Relaxed structures: P-3m1 MgAl2C2(0001) on Pnma LaBO3(011)

6 cells of MgAl2C2(0001) on 1 of LaBO3(011), with [1-100] along [100]; the film is strained by −0.4% and −4.0% in the plane and +1.1% along its normal. The learned potential PET-MAD placed the film on the substrate, for up to three pairs of terminations. DFT then relaxed up to 6 Å on each side of the interface, with the rest of the substrate held and the rest of the film rigid, and the same atoms of each slab alone.

The strained slab of P-3m1 MgAl2C2(0001) alone (48 Al, 48 C and 24 Mg atoms), relaxed in r2SCAN+rVV10:
120
Lattice="5.8061 0 0 0 9.6911 0 0 0 34.56" pbc="T T F"
Al 5.762 1.581 6.513
Al 2.858 3.196 6.513
Al 5.761 4.811 6.513
Al 2.859 6.426 6.513
Al 5.761 8.042 6.513
Al 2.858 9.656 6.513
C 1.871 1.581 6.965
C 4.774 3.196 6.964
C 1.87 4.812 6.965
C 4.774 6.426 6.964
C 1.871 8.041 6.965
C 4.773 9.657 6.965
Mg 3.874 1.58 8.536
Mg 0.972 3.195 8.536
Mg 3.874 4.811 8.535
Mg 0.972 6.426 8.536
Mg 3.874 8.041 8.535
Mg 0.971 9.656 8.535
C 0.079 1.579 10.103
C 2.982 3.195 10.103
C 0.079 4.81 10.103
C 2.982 6.425 10.103
C 0.079 8.04 10.103
C 2.982 9.655 10.103
Al 1.988 1.579 10.577
Al 4.891 3.195 10.577
Al 1.988 4.81 10.577
Al 4.891 6.425 10.577
Al 1.988 8.04 10.577
Al 4.891 9.655 10.577
Al 0.084 1.579 12.334
Al 2.987 3.194 12.334
Al 0.084 4.809 12.334
Al 2.987 6.425 12.334
Al 0.084 8.04 12.334
Al 2.987 9.655 12.334
C 1.993 1.579 12.812
C 4.896 3.194 12.812
C 1.993 4.809 12.812
C 4.896 6.425 12.812
C 1.993 8.04 12.812
C 4.896 9.655 12.812
Mg 3.948 1.579 14.37
Mg 1.045 3.195 14.37
Mg 3.948 4.81 14.37
Mg 1.045 6.425 14.37
Mg 3.948 8.04 14.37
Mg 1.045 9.655 14.37
C 0.097 1.58 15.93
C 3 3.195 15.93
C 0.097 4.81 15.93
C 3 6.425 15.93
C 0.097 8.04 15.93
C 3 9.656 15.93
Al 2.007 1.58 16.407
Al 4.91 3.195 16.407
Al 2.007 4.81 16.407
Al 4.91 6.425 16.407
Al 2.007 8.04 16.407
Al 4.91 9.656 16.407
Al 0.084 1.579 18.155
Al 2.987 3.194 18.155
Al 0.084 4.809 18.155
Al 2.987 6.425 18.155
Al 0.084 8.04 18.155
Al 2.987 9.655 18.155
C 1.993 1.579 18.633
C 4.896 3.194 18.633
C 1.993 4.809 18.633
C 4.896 6.425 18.633
C 1.993 8.04 18.633
C 4.896 9.655 18.633
Mg 3.948 1.579 20.191
Mg 1.045 3.195 20.191
Mg 3.948 4.81 20.191
Mg 1.045 6.425 20.191
Mg 3.948 8.04 20.191
Mg 1.045 9.655 20.191
C 0.097 1.58 21.751
C 3 3.195 21.751
C 0.097 4.81 21.751
C 3 6.425 21.751
C 0.097 8.04 21.751
C 3 9.656 21.751
Al 2.007 1.58 22.228
Al 4.91 3.195 22.228
Al 2.007 4.81 22.228
Al 4.91 6.425 22.228
Al 2.007 8.04 22.228
Al 4.91 9.656 22.228
Al 0.103 1.579 23.983
Al 3.006 3.194 23.983
Al 0.103 4.81 23.983
Al 3.006 6.425 23.983
Al 0.103 8.04 23.983
Al 3.006 9.655 23.983
C 2.013 1.58 24.453
C 4.916 3.195 24.453
C 2.013 4.81 24.453
C 4.916 6.425 24.453
C 2.013 8.04 24.453
C 4.916 9.656 24.453
Mg 4.022 1.581 26.02
Mg 1.119 3.196 26.02
Mg 4.022 4.811 26.02
Mg 1.119 6.426 26.02
Mg 4.022 8.041 26.02
Mg 1.119 9.657 26.02
C 0.215 1.578 27.598
C 3.118 3.193 27.598
C 0.215 4.808 27.598
C 3.118 6.423 27.598
C 0.215 8.039 27.598
C 3.118 9.654 27.598
Al 2.129 1.579 28.055
Al 5.032 3.194 28.055
Al 2.129 4.809 28.055
Al 5.032 6.424 28.055
Al 2.129 8.039 28.055
Al 5.032 9.655 28.055
